Relaxed point defects in Si15C12N4 (I-43m)

Each is one defect in a periodic cell, named by the atoms that it adds and removes. Nearby atoms may have rearranged, and its site needn't be the most stable one. Unless it was free, the lattice is the bulk crystal's, which may come from another functional.

One N vacancy (C48N15Si60, net moment 0.4 μB), relaxed in r2SCAN:
123
Lattice="8.633 8.633 0 0 -8.633 8.633 8.633 0 -8.633" pbc="T T T"
Si 10.793 2.16 -8.573
Si 15.125 6.492 -8.589
C 11.892 3.259 -7.506
C 14.004 5.371 -7.524
N 16.073 7.44 -7.443
Si 10.793 0.06 -6.473
Si 8.693 2.16 -6.473
Si 17.214 6.488 -6.499
Si 15.121 8.581 -6.499
N 14.151 3.122 -5.511
N 11.755 5.518 -5.511
C 9.684 -1.053 -5.433
C 7.58 1.051 -5.433
C 11.892 1.127 -5.374
C 9.76 3.259 -5.374
C 16.158 5.375 -5.374
C 14.008 7.525 -5.374
Si 6.456 -2.177 -4.267
Si 8.633 0 -4.314
Si 10.813 2.18 -4.254
C 9.739 -3.26 -3.26
C 11.89 -1.108 -3.262
C 5.373 1.106 -3.26
C 14.004 1.109 -3.262
C 7.525 3.257 -3.262
C 16.158 3.259 -3.258
C 9.742 5.371 -3.262
C 11.892 7.525 -3.258
C 7.577 -1.057 -3.209
C 9.69 1.057 -3.21
N 11.755 3.122 -3.116
N 14.148 5.515 -3.118
Si 6.456 -4.267 -2.177
Si 4.366 -2.177 -2.177
Si 12.901 2.176 -2.174
Si 10.809 4.268 -2.174
Si 8.682 -2.139 -2.139
Si 6.494 0.049 -2.139
Si 10.772 -0.049 -2.138
Si 15.125 0.044 -2.141
Si 8.584 2.139 -2.138
Si 17.214 2.134 -2.145
Si 8.677 6.492 -2.141
Si 10.768 8.581 -2.145
N 9.83 -1.198 -1.198
N 7.435 1.197 -1.198
N 16.073 1.19 -1.193
N 9.823 7.44 -1.193
C 9.684 -5.433 -1.053
C 11.89 -3.262 -1.108
C 7.577 -3.209 -1.057
C 5.424 -1.057 -1.057
C 14.055 -1.059 -1.059
C 3.2 1.051 -1.053
C 11.841 1.056 -1.058
C 9.689 3.207 -1.058
C 5.371 3.257 -1.108
C 14.008 3.259 -1.108
C 7.574 5.422 -1.059
C 11.892 5.375 -1.108
Si 15.121 2.134 -0.052
Si 10.768 6.488 -0.052
Si 8.633 -4.314 0
Si 6.494 -2.139 0.049
Si 10.772 -2.138 -0.049
Si 4.319 0 0
Si 12.947 -0.001 -0.001
Si 6.495 2.139 -0.049
Si 10.771 2.138 0.049
Si 8.632 4.314 -0.001
Si 12.948 4.315 0
C 7.58 -5.433 1.051
C 5.373 -3.26 1.106
C 9.69 -3.21 1.057
C 3.2 -1.053 1.051
C 11.841 -1.058 1.056
C 5.423 1.057 1.057
C 14.057 1.055 1.055
C 7.575 3.207 1.056
C 11.892 3.259 1.107
C 9.688 5.424 1.055
N 7.435 -1.198 1.197
N 9.829 1.196 1.196
Si 8.584 -2.138 2.139
Si 6.495 -0.049 2.139
Si 10.771 0.049 2.138
Si 8.682 2.138 2.138
Si 4.363 -6.458 2.175
Si 6.453 -4.367 2.181
Si 2.175 -4.27 2.175
Si 10.813 -4.254 2.18
Si 4.266 -2.18 2.181
Si 12.901 -2.174 2.176
Si 4.379 2.18 2.18
Si 6.459 4.268 2.176
N 5.513 -5.516 3.117
N 3.117 -3.12 3.117
C 9.689 -1.058 3.207
C 7.575 1.056 3.207
C 7.525 -3.262 3.257
C 5.371 -1.108 3.257
C 11.892 1.107 3.259
C 9.74 3.259 3.259
Si 6.453 -6.452 4.266
Si 8.628 -4.316 4.317
Si 2.181 -2.18 4.266
Si 10.809 -2.174 4.268
Si 4.317 -0.005 4.317
Si 8.632 -0.001 4.314
Si 12.948 0 4.315
Si 6.459 2.176 4.268
Si 8.633 4.315 4.315
Si 2.175 -6.458 4.363
Si 6.454 -2.179 4.365
C 7.574 -1.059 5.422
C 9.688 1.055 5.424
N 3.117 -5.516 5.513
N 5.511 -3.122 5.511
Si 4.266 -6.452 6.453
Si 2.181 -4.367 6.453
Si 6.454 -4.268 6.454
Si 4.365 -2.179 6.454
Si 4.317 -4.316 8.628
